Relaxed point defects in In7Te10 (R32)

Each is one defect in a periodic cell, named by the atoms that it adds and removes. Nearby atoms may have rearranged, and its site needn't be the most stable one. Unless it was free, the lattice is the bulk crystal's, which may come from another functional.

One In vacancy (In27Te40, charge -2, atomic moments summing to 0.6 μB), relaxed in r2SCAN+rVV10:
67
Lattice="-7.4991 -12.9888 0 -14.9981 0 0 0 -8.6592 -12.6777" pbc="T T T"
Te -7.486 -12.996 -12.672
Te -10.466 -16.48 -12.624
In -14.833 -19.86 -11.497
In -17.294 -16.157 -11.454
Te -12.024 -19.951 -11.427
Te -18.766 -18.557 -11.393
In -12.876 -15.887 -11.446
Te -14.203 -13.404 -11.394
In -6.39 -17.298 -11.142
In -11.781 -11.793 -11.11
In -4.323 -9.862 -11.122
Te -8.091 -19.376 -10.534
Te -16.681 -10.318 -10.482
Te -12.69 -9.279 -10.472
Te -6.241 -15.059 -9.547
Te -9.902 -13.043 -9.525
Te -6.334 -10.887 -9.542
Te -12.433 -16.748 -8.761
Te -16.794 -15.354 -8.759
Te -8.293 -6.877 -8.812
In -19.362 -16.204 -7.904
In -11.824 -14.115 -7.89
In -6.295 -8.684 -7.907
In -12.911 -10.046 -7.76
In -17.235 -9.79 -7.759
In -14.849 -6.167 -7.802
In -15.028 -17.343 -7.738
Te -14.229 -12.593 -7.594
Te -3.769 -7.366 -7.589
Te -11.98 -6.058 -7.589
Te -8.927 -17.329 -6.405
Te -10.515 -9.584 -6.406
Te -14.997 -8.651 -6.393
Te -7.487 -12.987 -6.309
Te -18.022 -12.059 -6.345
Te -19.481 -15.604 -5.113
Te -11.261 -14.297 -5.088
Te -6.757 -9.064 -5.105
In -7.341 -15.527 -5.014
In -9.761 -11.867 -5.012
In -5.394 -11.578 -4.98
In -7.532 -4.369 -4.958
In -13.796 -12.992 -4.804
In -4.34 -7.554 -4.806
In -11.889 -5.463 -4.799
Te -15.783 -14.813 -3.913
Te -9.33 -6.304 -3.891
Te -4.921 -4.915 -3.943
Te -13.809 -10.787 -3.172
Te -17.419 -8.627 -3.159
Te -13.788 -6.563 -3.15
Te -20.069 -12.379 -2.253
Te -9.263 -11.125 -2.294
Te -0.685 -2.408 -2.29
In -11.852 -11.83 -1.539
In -19.289 -9.804 -1.518
In -13.826 -4.345 -1.516
Te -6.687 -8.221 -1.294
Te -11.252 -3.066 -1.254
Te -4.503 -1.711 -1.269
In -5.346 -5.741 -1.241
In -9.795 -5.476 -1.203
In -7.323 -1.782 -1.227
In -7.543 -12.953 -0.446
Te -16.529 -12.995 -0.019
Te -15.001 -8.634 -0.027
Te -2.958 -5.139 -0.022

One Te vacancy (In28Te39, charge +2), relaxed in r2SCAN+rVV10:
67
Lattice="-7.4991 -12.9888 0 -14.9981 0 0 0 -8.6592 -12.6777" pbc="T T T"
Te -10.471 -16.438 -12.55
Te -7.484 -13.034 -12.577
Te -11.711 -19.974 -11.483
In -17.325 -16.178 -11.476
In -12.897 -15.701 -11.526
Te -14.321 -13.286 -11.462
Te -18.741 -18.627 -11.433
In -15.088 -8.695 -11.292
In -6.305 -17.378 -11.096
In -11.883 -11.817 -11.12
In -4.401 -9.832 -11.068
In -14.226 -19.053 -10.839
Te -12.459 -9.196 -10.284
Te -8.264 -19.162 -10.163
Te -16.843 -10.631 -10.15
Te -6.303 -15.118 -9.539
Te -9.973 -13.025 -9.545
Te -6.42 -10.863 -9.547
Te -12.57 -16.788 -8.851
Te -16.83 -15.314 -8.811
Te -8.343 -6.95 -8.811
In -19.365 -16.192 -7.915
In -11.864 -14.142 -7.916
In -6.296 -8.723 -7.832
In -15.157 -17.306 -7.72
Te -14.238 -12.572 -7.638
In -12.89 -10.052 -7.599
Te -11.956 -6.048 -7.553
In -17.274 -9.758 -7.475
Te -3.803 -7.344 -7.528
In -14.796 -6.146 -7.499
Te -7.486 -12.958 -6.436
Te -10.488 -9.491 -6.382
Te -17.999 -12.14 -6.3
Te -1.508 -4.34 -6.337
Te -14.972 -8.677 -6.236
In -7.299 -15.505 -5.209
In -9.778 -11.866 -5.18
Te -19.46 -15.609 -5.13
Te -11.301 -14.288 -5.119
In -5.402 -11.581 -5.085
Te -6.774 -9.074 -5.054
In -7.676 -4.391 -4.959
In -13.807 -12.938 -4.855
In -11.892 -5.465 -4.76
In -4.397 -7.512 -4.745
Te -15.839 -14.733 -3.895
Te -9.361 -6.339 -3.826
Te -5.072 -4.857 -3.835
Te -13.949 -10.832 -3.1
Te -17.476 -8.602 -3.124
Te -13.814 -6.539 -3.124
Te -9.334 -11.01 -2.497
Te -0.759 -2.503 -2.543
Te -19.964 -12.449 -2.409
In -6.714 -2.611 -1.859
In -11.89 -11.836 -1.617
In -13.79 -4.265 -1.588
In -19.363 -9.836 -1.546
In -7.583 -12.983 -1.394
Te -6.792 -8.351 -1.229
In -9.827 -5.451 -1.168
Te -11.23 -3.002 -1.219
Te -4.197 -1.693 -1.205
In -5.374 -5.931 -1.146
Te -14.995 -8.603 -0.092
Te -17.947 -5.191 -0.11

One Te vacancy (In28Te39, charge +4), relaxed in r2SCAN+rVV10:
67
Lattice="-7.4991 -12.9888 0 -14.9981 0 0 0 -8.6592 -12.6777" pbc="T T T"
Te -10.408 -16.487 -12.592
Te -7.458 -13.042 -12.515
Te -11.953 -19.989 -11.563
In -14.769 -19.973 -11.45
In -12.863 -15.97 -11.522
Te -18.897 -18.718 -11.362
In -17.2 -16.485 -11.396
Te -14.188 -13.456 -11.387
In -4.299 -9.809 -11.165
In -14.924 -8.626 -11.227
In -6.417 -17.281 -11.11
In -11.828 -11.782 -11.103
Te -16.729 -10.636 -10.282
Te -8.341 -19.128 -10.178
Te -12.391 -9.227 -10.107
Te -6.209 -15.005 -9.598
Te -9.878 -12.887 -9.451
Te -6.104 -10.961 -9.425
Te -16.85 -15.261 -8.92
Te -12.441 -16.885 -8.794
Te -8.269 -6.897 -8.806
In -11.965 -14.209 -8.369
In -19.377 -16.172 -7.917
In -6.248 -8.669 -7.928
In -15.104 -17.278 -7.844
In -17.105 -9.728 -7.652
Te -3.699 -7.367 -7.582
Te -11.969 -6.012 -7.577
Te -14.093 -12.641 -7.454
In -14.807 -6.071 -7.531
In -12.804 -10.12 -7.425
Te -10.44 -9.187 -6.355
Te -7.464 -12.97 -6.329
Te -17.721 -12.088 -6.251
Te -1.541 -4.342 -6.259
Te -14.947 -8.626 -6.245
Te -19.504 -15.603 -5.129
In -7.335 -15.567 -5.052
In -5.256 -11.673 -5.089
Te -6.551 -9.114 -5.091
In -7.725 -4.309 -5.077
In -9.1 -11.098 -4.988
In -4.334 -7.225 -4.844
In -11.855 -5.48 -4.766
In -15.14 -12.548 -4.742
Te -5.075 -4.68 -3.995
Te -9.308 -6.303 -3.834
Te -16.018 -14.959 -3.68
Te -13.721 -10.657 -3.345
Te -13.759 -6.595 -3.122
Te -17.503 -8.175 -2.786
Te -19.794 -12.458 -2.423
Te -0.744 -2.531 -2.363
Te -9.326 -11.07 -2.222
In -11.97 -12.022 -1.695
In -13.753 -4.37 -1.518
In -19.445 -9.869 -1.444
In -5.677 -5.787 -1.449
In -7.414 -13.014 -1.323
Te -6.834 -8.358 -1.29
Te -4.478 -1.845 -1.277
Te -11.256 -3.037 -1.193
In -9.789 -5.457 -1.146
In -7.295 -1.855 -1.117
Te -17.807 -6.061 -0.974
Te -14.942 -8.785 -0.063
Te -9.008 -0.021 -0.023

One Te vacancy (In28Te39, charge -2), relaxed in r2SCAN+rVV10:
67
Lattice="-7.4991 -12.9888 0 -14.9981 0 0 0 -8.6592 -12.6777" pbc="T T T"
Te -10.491 -16.455 -12.669
Te -7.426 -13.052 -12.519
In -15.03 -20.254 -11.904
Te -11.94 -19.898 -11.478
Te -18.718 -18.635 -11.467
In -17.186 -16.211 -11.507
In -12.915 -15.925 -11.493
Te -14.242 -13.386 -11.438
In -15.067 -8.666 -11.282
In -4.38 -9.721 -11.166
In -6.257 -17.325 -11.14
In -11.874 -11.86 -11.085
Te -8.259 -19.103 -10.21
Te -16.834 -10.606 -10.193
Te -12.459 -9.227 -10.232
Te -6.189 -15.074 -9.566
Te -9.95 -12.959 -9.463
Te -6.346 -10.803 -9.546
Te -8.29 -6.816 -8.912
Te -12.437 -16.743 -8.799
Te -16.743 -15.381 -8.802
In -19.298 -16.196 -7.913
In -11.856 -14.149 -7.88
In -6.367 -8.565 -7.947
In -15.019 -17.393 -7.734
Te -14.236 -12.593 -7.551
Te -3.784 -7.326 -7.573
In -14.732 -6.12 -7.556
Te -11.895 -6.06 -7.551
In -12.889 -10.106 -7.54
In -17.297 -9.735 -7.538
Te -8.945 -17.313 -6.366
Te -7.486 -12.989 -6.401
Te -10.471 -9.534 -6.367
Te -17.978 -12.077 -6.271
Te -14.983 -8.649 -6.284
Te -19.436 -15.593 -5.115
In -7.268 -15.524 -5.128
Te -11.274 -14.313 -5.086
In -9.79 -11.898 -5.132
In -5.416 -11.52 -5.132
Te -6.77 -9.033 -5.122
In -7.527 -4.323 -4.965
In -4.368 -7.501 -4.785
In -11.812 -5.454 -4.752
In -13.862 -13.089 -4.726
Te -15.81 -14.861 -3.878
Te -4.936 -4.9 -3.885
Te -9.271 -6.266 -3.825
Te -17.441 -8.645 -3.183
Te -13.823 -10.86 -3.115
Te -13.725 -6.571 -3.133
Te -9.303 -11.057 -2.469
Te -0.761 -2.557 -2.462
Te -19.947 -12.412 -2.449
In -19.346 -9.786 -1.57
In -11.84 -11.958 -1.521
In -13.725 -4.323 -1.547
In -7.54 -13.007 -1.389
Te -6.723 -8.267 -1.255
In -5.388 -5.726 -1.184
Te -11.196 -2.987 -1.173
Te -4.608 -1.761 -1.207
In -9.679 -5.417 -1.122
In -7.759 -1.449 -0.81
Te -14.954 -8.631 -0.115
Te -17.947 -5.191 -0.033

One Te vacancy (In28Te39, charge -4), relaxed in r2SCAN+rVV10:
67
Lattice="-7.4991 -12.9888 0 -14.9981 0 0 0 -8.6592 -12.6777" pbc="T T T"
Te -14.956 -17.294 -12.664
Te -7.391 -12.971 -12.644
Te -10.348 -16.398 -12.445
In -14.666 -19.843 -11.473
Te -14.248 -13.384 -11.467
Te -11.809 -19.958 -11.435
Te -18.834 -18.616 -11.387
In -17.379 -16.253 -11.433
In -12.859 -15.861 -11.424
In -11.969 -11.659 -11.091
In -4.244 -9.863 -11.068
In -6.972 -17.612 -10.978
In -0.623 -7.749 -10.838
Te -12.754 -9.105 -10.296
Te -16.729 -10.611 -10.178
Te -6.126 -15.043 -9.714
Te -9.999 -12.863 -9.555
Te -6.293 -10.91 -9.562
Te -16.822 -15.386 -8.769
Te -8.2 -6.891 -8.834
Te -12.45 -16.722 -8.729
In -14.907 -6.282 -8.222
In -19.444 -16.282 -7.992
In -11.815 -14.085 -7.901
In -6.225 -8.722 -7.91
In -15.063 -17.337 -7.721
Te -14.201 -12.558 -7.567
In -12.932 -9.958 -7.599
Te -3.699 -7.421 -7.57
Te -11.912 -6.101 -7.559
In -17.166 -9.855 -7.495
Te -8.921 -17.36 -6.629
Te -7.46 -12.962 -6.413
Te -10.451 -9.523 -6.44
Te -18.028 -12.167 -6.266
Te -14.976 -8.629 -6.212
In -7.337 -15.607 -5.297
Te -19.485 -15.627 -5.177
Te -11.223 -14.261 -5.112
In -9.712 -11.826 -5.104
Te -6.726 -9.059 -5.135
In -5.403 -11.609 -4.982
In -7.48 -4.386 -4.935
In -13.751 -12.968 -4.784
In -4.319 -7.546 -4.774
In -11.835 -5.477 -4.838
Te -4.841 -4.878 -3.971
Te -15.707 -14.818 -3.877
Te -9.288 -6.252 -3.787
Te -13.702 -10.758 -3.158
Te -17.474 -8.754 -3.137
Te -13.6 -6.654 -3.073
Te -0.753 -2.623 -2.626
Te -9.2 -11.081 -2.437
Te -20.076 -12.406 -2.302
In -11.728 -11.852 -1.571
In -13.803 -4.341 -1.609
In -19.427 -9.796 -1.454
Te -6.735 -8.178 -1.415
In -5.315 -5.808 -1.267
Te -11.268 -2.999 -1.204
In -7.216 -1.774 -1.197
Te -4.376 -1.723 -1.221
In -9.752 -5.396 -1.112
In -7.648 -13.21 -0.908
Te -16.396 -12.92 -0.058
Te -17.867 -5.253 -0.136

One Te vacancy (In28Te39, charge +1, atomic moments summing to 0.6 μB), relaxed in r2SCAN+rVV10:
67
Lattice="-7.4991 -12.9888 0 -14.9981 0 0 0 -8.6592 -12.6777" pbc="T T T"
Te -10.507 -16.455 -12.615
Te -7.492 -12.981 -12.559
In -12.93 -15.711 -11.581
Te -11.677 -19.997 -11.475
In -17.298 -16.191 -11.498
Te -14.334 -13.287 -11.484
Te -18.745 -18.627 -11.423
In -15.104 -8.71 -11.29
In -6.309 -17.393 -11.078
In -11.887 -11.838 -11.118
In -4.379 -9.838 -11.06
In -14.12 -18.932 -10.722
Te -12.465 -9.211 -10.29
Te -8.26 -19.177 -10.141
Te -16.817 -10.654 -10.12
Te -9.982 -13.11 -9.592
Te -6.316 -15.126 -9.53
Te -6.378 -10.886 -9.519
Te -12.62 -16.815 -8.899
Te -16.825 -15.336 -8.82
Te -8.355 -6.992 -8.836
In -19.363 -16.197 -7.926
In -11.868 -14.175 -7.899
In -6.301 -8.725 -7.827
In -15.195 -17.363 -7.722
Te -14.242 -12.575 -7.642
In -12.897 -10.062 -7.6
Te -3.803 -7.346 -7.58
In -17.282 -9.749 -7.471
In -14.788 -6.152 -7.484
Te -11.948 -6.051 -7.539
Te -7.497 -12.962 -6.438
Te -10.468 -9.52 -6.428
Te -17.998 -12.113 -6.265
Te -1.51 -4.34 -6.342
Te -14.971 -8.681 -6.226
In -7.297 -15.505 -5.211
In -9.79 -11.873 -5.168
Te -19.458 -15.605 -5.141
Te -11.303 -14.292 -5.089
In -5.422 -11.574 -5.081
Te -6.773 -9.072 -5.044
In -7.7 -4.346 -4.965
In -13.825 -12.954 -4.853
In -4.386 -7.466 -4.76
In -11.888 -5.458 -4.749
Te -15.882 -14.701 -3.916
Te -9.361 -6.318 -3.82
Te -5.118 -4.818 -3.78
Te -13.865 -10.788 -3.165
Te -17.484 -8.532 -3.062
Te -13.848 -6.512 -3.147
Te -0.766 -2.487 -2.553
Te -9.321 -10.977 -2.513
Te -19.974 -12.439 -2.402
In -6.601 -2.738 -2.01
In -11.879 -11.826 -1.6
In -13.791 -4.243 -1.602
In -19.37 -9.825 -1.539
In -7.606 -12.962 -1.397
Te -6.806 -8.355 -1.2
Te -11.23 -3.003 -1.218
Te -4.162 -1.649 -1.176
In -5.402 -5.926 -1.091
In -9.791 -5.437 -1.148
Te -15.007 -8.658 -0.119
Te -2.979 -5.173 -0.05

One Te vacancy (In28Te39, charge +3, atomic moments summing to 0.6 μB), relaxed in r2SCAN+rVV10:
67
Lattice="-7.4991 -12.9888 0 -14.9981 0 0 0 -8.6592 -12.6777" pbc="T T T"
Te -10.414 -16.484 -12.591
Te -7.456 -13.044 -12.534
Te -11.979 -19.986 -11.573
In -14.801 -19.938 -11.464
In -12.884 -15.992 -11.542
Te -18.849 -18.675 -11.39
In -17.267 -16.339 -11.425
Te -14.184 -13.455 -11.389
In -4.318 -9.811 -11.183
In -14.938 -8.655 -11.226
In -6.387 -17.316 -11.14
In -11.815 -11.79 -11.108
Te -16.756 -10.647 -10.274
Te -8.338 -19.141 -10.206
Te -12.386 -9.228 -10.122
Te -6.26 -15.063 -9.571
Te -9.888 -12.904 -9.438
Te -6.111 -10.977 -9.439
Te -16.838 -15.291 -8.86
Te -12.457 -16.884 -8.805
Te -8.291 -6.922 -8.812
In -12.024 -14.194 -8.412
In -19.377 -16.184 -7.92
In -6.27 -8.692 -7.932
In -15.108 -17.322 -7.82
In -17.143 -9.716 -7.647
Te -3.74 -7.369 -7.592
In -14.825 -6.066 -7.555
Te -11.987 -6.025 -7.585
Te -14.135 -12.623 -7.471
In -12.818 -10.115 -7.44
Te -7.464 -12.971 -6.312
Te -17.746 -12.094 -6.26
Te -10.491 -9.178 -6.293
Te -14.961 -8.621 -6.269
Te -1.553 -4.351 -6.26
Te -19.514 -15.616 -5.13
In -7.343 -15.577 -5.054
In -5.259 -11.671 -5.051
Te -6.569 -9.124 -5.101
In -7.643 -4.347 -5.051
In -9.07 -11.072 -4.973
In -4.254 -7.313 -4.806
In -11.853 -5.491 -4.773
In -15.176 -12.534 -4.745
Te -5.029 -4.754 -3.97
Te -9.303 -6.307 -3.844
Te -16.002 -14.979 -3.707
Te -13.724 -10.659 -3.355
Te -13.764 -6.598 -3.132
Te -17.424 -8.36 -2.967
Te -19.797 -12.43 -2.387
Te -0.743 -2.523 -2.368
Te -9.314 -11.051 -2.201
In -11.964 -12.013 -1.705
In -19.347 -9.792 -1.499
In -13.761 -4.376 -1.524
In -7.407 -13.009 -1.32
Te -6.772 -8.319 -1.296
In -5.524 -5.77 -1.341
Te -4.48 -1.834 -1.298
In -9.762 -5.467 -1.158
Te -11.255 -3.052 -1.2
In -7.3 -1.864 -1.135
Te -17.782 -5.75 -0.712
Te -15.002 -8.754 -0.055
Te -9.011 -0.044 -0.01

One Te vacancy (In28Te39, charge -1, atomic moments summing to 0.6 μB), relaxed in r2SCAN+rVV10:
67
Lattice="-7.4991 -12.9888 0 -14.9981 0 0 0 -8.6592 -12.6777" pbc="T T T"
Te -10.466 -16.435 -12.626
Te -7.478 -12.88 -12.598
In -14.893 -20.318 -11.836
Te -11.944 -19.923 -11.474
Te -18.78 -18.639 -11.467
In -17.229 -16.24 -11.51
In -12.932 -15.983 -11.491
Te -14.28 -13.455 -11.451
In -15.045 -8.682 -11.287
In -6.306 -17.317 -11.133
In -11.906 -11.924 -11.08
In -4.289 -9.76 -11.139
Te -8.271 -19.134 -10.207
Te -16.779 -10.632 -10.161
Te -12.452 -9.277 -10.238
Te -6.318 -10.821 -9.587
Te -6.242 -15.086 -9.535
Te -9.962 -13.007 -9.473
Te -8.285 -6.868 -8.97
Te -12.467 -16.764 -8.778
Te -16.769 -15.387 -8.821
In -6.345 -8.602 -7.957
In -19.314 -16.2 -7.924
In -11.868 -14.166 -7.868
In -15.06 -17.405 -7.74
Te -3.783 -7.333 -7.581
Te -11.913 -6.061 -7.559
Te -14.252 -12.611 -7.534
In -12.907 -10.113 -7.54
In -17.287 -9.736 -7.512
In -14.751 -6.13 -7.547
Te -8.953 -17.311 -6.368
Te -7.49 -12.979 -6.416
Te -10.502 -9.525 -6.35
Te -17.995 -12.091 -6.289
Te -14.981 -8.651 -6.258
In -7.264 -15.516 -5.155
Te -19.429 -15.594 -5.128
Te -11.272 -14.303 -5.073
In -9.786 -11.889 -5.142
In -5.421 -11.518 -5.137
Te -6.78 -9.029 -5.146
In -7.562 -4.301 -4.941
In -4.385 -7.487 -4.794
In -11.831 -5.455 -4.758
In -13.847 -13.063 -4.725
Te -4.957 -4.88 -3.903
Te -15.787 -14.816 -3.755
Te -9.295 -6.267 -3.821
Te -17.463 -8.622 -3.182
Te -13.815 -10.863 -3.07
Te -13.753 -6.565 -3.141
Te -9.25 -11.014 -2.485
Te -0.766 -2.534 -2.492
Te -19.948 -12.371 -2.448
In -19.388 -9.734 -1.574
In -13.779 -4.326 -1.551
In -11.757 -11.909 -1.544
In -7.529 -13 -1.392
Te -6.759 -8.19 -1.241
In -5.412 -5.659 -1.182
Te -11.261 -2.994 -1.171
Te -4.447 -1.74 -1.217
In -9.723 -5.396 -1.136
In -7.414 -1.334 -0.883
Te -14.994 -8.767 -0.07
Te -17.943 -5.205 -0.045

One Te vacancy (In28Te39, charge -3, atomic moments summing to 0.6 μB), relaxed in r2SCAN+rVV10:
67
Lattice="-7.4991 -12.9888 0 -14.9981 0 0 0 -8.6592 -12.6777" pbc="T T T"
Te -7.42 -12.991 -12.649
Te -10.362 -16.413 -12.488
In -14.739 -19.814 -11.465
Te -11.885 -19.94 -11.434
Te -18.826 -18.584 -11.407
In -17.364 -16.221 -11.446
In -12.858 -15.869 -11.438
Te -14.227 -13.377 -11.443
In -6.988 -17.613 -11.111
In -11.878 -11.762 -11.097
In -4.232 -9.819 -11.073
In -15.195 -7.854 -10.766
Te -12.512 -9.169 -10.254
Te -16.666 -10.459 -10.171
Te -6.181 -15.088 -9.751
Te -9.94 -12.936 -9.51
Te -6.223 -10.944 -9.547
Te -16.844 -15.399 -8.766
Te -8.236 -6.898 -8.817
Te -12.449 -16.748 -8.75
In -14.992 -6.421 -8.11
In -19.478 -16.294 -8.028
In -11.803 -14.128 -7.888
In -6.243 -8.73 -7.923
In -15.058 -17.338 -7.726
Te -14.199 -12.604 -7.584
In -12.902 -10.037 -7.578
Te -3.714 -7.423 -7.56
Te -12.019 -6.126 -7.624
In -17.211 -9.863 -7.455
Te -8.915 -17.387 -6.622
Te -7.475 -12.991 -6.396
Te -10.466 -9.529 -6.378
Te -18.033 -12.189 -6.246
Te -14.964 -8.707 -6.187
Te -19.498 -15.652 -5.21
In -7.357 -15.621 -5.221
Te -11.234 -14.287 -5.089
In -9.729 -11.86 -5.105
Te -6.735 -9.067 -5.145
In -5.425 -11.61 -4.997
In -11.901 -5.497 -4.879
In -7.505 -4.382 -4.942
In -13.775 -12.997 -4.79
In -4.341 -7.533 -4.766
Te -4.87 -4.871 -3.966
Te -15.731 -14.828 -3.864
Te -9.336 -6.278 -3.863
Te -13.742 -10.774 -3.181
Te -17.453 -8.706 -3.154
Te -13.726 -6.566 -3.106
Te -0.694 -2.437 -2.489
Te -9.279 -10.98 -2.444
Te -20.058 -12.373 -2.295
In -11.793 -11.849 -1.56
In -13.796 -4.285 -1.578
In -19.385 -9.754 -1.47
Te -6.71 -8.156 -1.461
In -5.304 -5.775 -1.249
In -9.744 -5.432 -1.18
Te -11.233 -3.017 -1.216
In -7.222 -1.79 -1.187
Te -4.377 -1.714 -1.215
In -7.63 -12.902 -0.961
Te -16.408 -12.931 -0.06
Te -17.859 -5.205 -0.12
Te -14.967 -8.621 -0.009

One interstitial In atom (In29Te40, charge +1), relaxed in r2SCAN+rVV10:
69
Lattice="-7.4991 -12.9888 0 -14.9981 0 0 0 -8.6592 -12.6777" pbc="T T T"
Te -10.538 -16.393 -12.628
Te -7.567 -12.938 -12.616
Te -12.004 -19.865 -11.477
In -14.834 -19.769 -11.516
In -17.359 -16.149 -11.466
In -12.976 -15.833 -11.495
Te -14.392 -13.359 -11.487
Te -18.833 -18.579 -11.409
In -15.147 -8.631 -11.313
In -12.021 -11.855 -11.184
In -6.379 -17.282 -11.12
In -4.375 -9.71 -11.144
Te -12.514 -9.212 -10.284
Te -8.351 -19.091 -10.218
Te -16.872 -10.572 -10.17
Te -10.059 -13.003 -9.581
Te -6.344 -15.063 -9.507
In -9.342 -9.852 -9.537
Te -6.239 -10.829 -9.43
Te -12.496 -16.699 -8.819
Te -16.84 -15.301 -8.795
Te -8.269 -6.804 -8.815
In -19.383 -16.146 -7.915
In -11.931 -14.107 -7.873
In -6.244 -8.55 -7.843
In -15.05 -17.232 -7.721
Te -14.307 -12.551 -7.602
In -12.968 -10.049 -7.578
In -14.824 -6.074 -7.564
Te -11.984 -6.008 -7.586
In -17.317 -9.704 -7.492
Te -3.755 -7.254 -7.522
Te -9.035 -17.276 -6.364
Te -7.539 -12.91 -6.404
Te -10.52 -9.508 -6.387
Te -18.041 -12.065 -6.296
Te -15.009 -8.599 -6.27
In -7.352 -15.469 -5.184
Te -19.518 -15.56 -5.127
Te -11.35 -14.245 -5.09
In -9.824 -11.857 -5.104
In -5.445 -11.496 -5.092
Te -6.783 -8.983 -5.082
In -7.581 -4.307 -4.946
In -13.895 -12.938 -4.793
In -11.91 -5.417 -4.787
In -4.381 -7.445 -4.73
Te -15.861 -14.763 -3.893
Te -9.362 -6.244 -3.875
Te -4.991 -4.828 -3.876
Te -13.828 -10.707 -3.2
Te -13.848 -6.535 -3.192
Te -17.474 -8.605 -3.137
Te -9.34 -10.962 -2.461
Te -0.861 -2.471 -2.521
Te -19.991 -12.374 -2.427
In -11.893 -11.806 -1.591
In -13.908 -4.297 -1.611
In -19.383 -9.758 -1.534
In -7.589 -12.956 -1.41
Te -11.363 -2.989 -1.26
Te -6.783 -8.218 -1.244
In -5.451 -5.712 -1.202
In -9.855 -5.395 -1.211
In -7.336 -1.788 -1.25
Te -4.503 -1.668 -1.242
Te -16.514 -12.919 -0.077
Te -15.077 -8.595 -0.086
Te -3.047 -5.125 -0.014

One interstitial In atom (In29Te40, charge +3), loosely relaxed in r2SCAN+rVV10:
69
Lattice="-7.4991 -12.9888 0 -14.9981 0 0 0 -8.6592 -12.6777" pbc="T T T"
Te -17.98 -13.836 -12.656
Te -7.407 -13.002 -12.651
Te -10.236 -16.262 -12.062
In -14.761 -19.893 -11.483
Te -18.648 -18.697 -11.498
In -17.212 -16.235 -11.54
Te -11.937 -19.948 -11.421
Te -14.255 -13.391 -11.405
In -15.004 -8.89 -11.395
In -6.177 -17.508 -11.315
In -12.969 -15.911 -11.279
In -11.871 -11.877 -11.117
In -4.362 -9.816 -11.115
Te -8.197 -19.245 -10.395
Te -16.829 -10.673 -10.182
Te -12.432 -9.277 -10.206
Te -6.087 -15.084 -9.84
In -8.915 -15.459 -9.51
Te -6.303 -10.907 -9.512
Te -10.004 -12.825 -9.18
Te -16.826 -15.388 -8.822
Te -8.323 -6.91 -8.847
Te -12.576 -16.72 -8.614
In -19.342 -16.235 -7.905
In -6.325 -8.681 -7.907
In -12.061 -14.104 -7.7
In -14.784 -6.203 -7.733
In -15.215 -17.424 -7.629
Te -3.804 -7.332 -7.608
Te -11.961 -6.066 -7.602
Te -14.364 -12.526 -7.52
In -12.967 -10.038 -7.482
In -17.342 -9.75 -7.545
Te -8.947 -17.002 -6.95
Te -7.551 -12.909 -6.367
Te -10.478 -9.514 -6.42
Te -18.006 -12.113 -6.323
Te -15.071 -8.562 -6.258
Te -19.503 -15.617 -5.153
In -7.329 -15.431 -5.185
In -5.394 -11.516 -5.123
Te -6.774 -9.036 -5.11
Te -11.347 -14.252 -4.978
In -9.866 -11.819 -5.043
In -7.573 -4.432 -4.851
In -4.349 -7.549 -4.812
In -11.887 -5.483 -4.784
In -13.935 -12.977 -4.707
Te -4.902 -4.904 -3.97
Te -15.847 -14.869 -3.846
Te -9.387 -6.399 -3.77
Te -13.785 -10.738 -3.15
Te -17.401 -8.648 -3.199
Te -13.819 -6.581 -3.174
Te -0.842 -2.651 -2.569
Te -19.956 -12.493 -2.487
Te -9.304 -10.998 -2.391
In -19.262 -9.89 -1.63
In -7.565 -13.075 -1.494
In -11.857 -11.871 -1.539
In -13.81 -4.369 -1.549
Te -6.668 -8.299 -1.358
In -5.31 -5.794 -1.31
In -9.7 -5.411 -1.155
Te -11.267 -3.055 -1.196
In -7.27 -1.78 -1.215
Te -4.436 -1.726 -1.234
Te -14.878 -8.668 -0.078
Te -8.976 -0.018 -0.003

One interstitial In atom (In29Te40, charge -1), relaxed in r2SCAN+rVV10:
69
Lattice="-7.4991 -12.9888 0 -14.9981 0 0 0 -8.6592 -12.6777" pbc="T T T"
Te -10.524 -16.338 -12.657
Te -7.587 -13.014 -12.638
In -14.828 -19.854 -11.493
Te -18.721 -18.642 -11.481
Te -11.988 -19.948 -11.435
In -17.302 -16.169 -11.421
In -12.946 -15.815 -11.406
Te -14.164 -13.291 -11.385
In -6.274 -17.431 -11.269
In -11.48 -11.89 -11.293
In -14.947 -8.765 -11.259
In -4.369 -9.813 -11.113
Te -8.279 -19.177 -10.283
Te -16.816 -10.647 -10.208
Te -12.364 -9.252 -10.243
Te -6.186 -15.051 -9.915
In -9.209 -15.923 -9.501
Te -6.319 -10.913 -9.517
Te -9.923 -12.865 -9.066
Te -16.835 -15.33 -8.781
Te -8.303 -6.879 -8.818
Te -12.452 -16.743 -8.741
In -6.32 -8.686 -7.906
In -15.105 -17.31 -7.764
In -19.535 -15.946 -7.746
In -11.943 -14.139 -7.735
In -12.856 -10.088 -7.607
Te -3.782 -7.372 -7.598
In -14.737 -6.149 -7.616
Te -11.941 -5.957 -7.641
Te -14.28 -12.562 -7.537
In -17.287 -9.789 -7.534
Te -8.882 -17.293 -6.358
Te -7.48 -13.056 -6.366
Te -17.993 -12.156 -6.328
Te -14.981 -8.654 -6.33
Te -10.537 -9.504 -6.241
In -9.785 -11.909 -5.119
In -5.394 -11.608 -5.1
Te -6.748 -9.09 -5.113
In -7.21 -15.536 -5.025
In -7.548 -4.382 -4.991
Te -11.347 -14.288 -4.939
Te -19.401 -15.623 -4.801
In -4.359 -7.54 -4.8
In -11.861 -5.497 -4.83
In -13.871 -12.944 -4.736
Te -15.804 -14.833 -3.919
Te -9.305 -6.35 -3.918
Te -4.958 -4.922 -3.925
Te -17.392 -8.694 -3.261
Te -13.794 -6.555 -3.171
Te -13.833 -10.761 -3.086
Te -19.939 -12.434 -2.414
Te -9.288 -11.068 -2.418
Te -0.835 -2.56 -2.43
In -11.85 -11.885 -1.551
In -19.262 -9.814 -1.603
Te -11.315 -2.965 -1.595
In -13.814 -4.347 -1.516
In -7.525 -13.039 -1.354
Te -6.697 -8.319 -1.383
In -9.855 -5.356 -1.327
In -5.43 -5.764 -1.219
In -7.361 -1.825 -1.228
Te -4.502 -1.739 -1.223
Te -17.955 -5.219 -0.122
Te -16.526 -12.989 -0.021
Te -14.993 -8.624 -0.012
